Relaxed crystal structures

MgGa2SiAs4 (I-42m), relaxed in r2SCAN+rVV10:
{"group": "I-42m", "cell": {"a": 5.752, "c": 11.072}, "sites": [["Mg", "2a", 0, 0, 0], ["Si", "2b", 0, 0, 0.5], ["Ga", "4d", 0, 0.5, 0.25], ["As", "8i", 0.2659, 0.2659, 0.125]]}

CaGa2As2 (R-3m), relaxed in r2SCAN+rVV10:
{"group": "R-3m", "cell": {"a": 3.973, "c": 24.851}, "sites": [["Ca", "3a", 0, 0, 0], ["Ga", "6c", 0, 0, 0.4512], ["As", "6c", 0, 0, 0.2565]]}

MgGa2SiAs4 (I-4), relaxed in r2SCAN+rVV10:
{"group": "I-4", "cell": {"a": 5.665, "c": 11.412}, "sites": [["Ga", "2a", 0, 0, 0], ["Si", "2b", 0, 0, 0.5], ["Ga", "2c", 0, 0.5, 0.25], ["Mg", "2d", 0, 0.5, 0.75], ["As", "8g", 0.2509, 0.2665, 0.1204]]}

MgGa2SnAs4 (I-42m), relaxed in r2SCAN+rVV10:
{"group": "I-42m", "cell": {"a": 5.819, "c": 11.735}, "sites": [["Mg", "2a", 0, 0, 0], ["Sn", "2b", 0, 0, 0.5], ["Ga", "4d", 0, 0.5, 0.25], ["As", "8i", 0.2471, 0.2471, 0.1333]]}

ZnGa2SnAs4 (I-42m), relaxed in r2SCAN+rVV10:
{"group": "I-42m", "cell": {"a": 5.737, "c": 11.526}, "sites": [["Zn", "2a", 0, 0, 0], ["Sn", "2b", 0, 0, 0.5], ["Ga", "4d", 0, 0.5, 0.25], ["As", "8i", 0.2374, 0.2374, 0.1295]]}

CdGa2SiAs4 (I-42m), relaxed in r2SCAN+rVV10:
{"group": "I-42m", "cell": {"a": 5.759, "c": 11.145}, "sites": [["Cd", "2a", 0, 0, 0], ["Si", "2b", 0, 0, 0.5], ["Ga", "4d", 0, 0.5, 0.25], ["As", "8i", 0.2686, 0.2686, 0.1267]]}

MgGa2SiAs4 (P2221), relaxed in r2SCAN+rVV10:
{"group": "P222_1", "cell": {"a": 5.805, "b": 11.116, "c": 5.671}, "sites": [["Mg", "2c", 0, 0.1226, 0.25], ["Si", "2d", 0.5, 0.8746, 0.25], ["Ga", "2d", 0.5, 0.3746, 0.25], ["Ga", "2c", 0, 0.6256, 0.25], ["As", "2a", 0.2793, 0, 0], ["As", "2b", 0.2428, 0.5, 0], ["As", "4e", 0.7415, 0.2489, 0.9845]]}

MgGa2SiAs4 (I212121), relaxed in r2SCAN+rVV10:
{"group": "I2_12_12_1", "cell": {"a": 5.795, "b": 22.171, "c": 5.683}, "sites": [["Mg", "4b", 0.25, 0.0614, 0], ["Ga", "4b", 0.25, 0.3165, 0], ["Si", "4b", 0.25, 0.5628, 0], ["Ga", "4b", 0.25, 0.8089, 0], ["As", "4a", 0.9693, 0, 0.25], ["As", "4c", 0, 0.25, 0.2341], ["As", "8d", 0.9954, 0.1247, 0.7289]]}

MgGa2SiAs4 (Pmn21), relaxed in r2SCAN+rVV10:
{"group": "Pmn2_1", "cell": {"a": 8.089, "b": 6.881, "c": 6.589}, "sites": [["Mg", "2a", 0, 0.8422, 0], ["Si", "2a", 0, 0.179, 0.5011], ["Ga", "4b", 0.2526, 0.3325, 0.0026], ["As", "2a", 0, 0.8514, 0.3931], ["As", "2a", 0, 0.1914, 0.8592], ["As", "4b", 0.2366, 0.3339, 0.376]]}
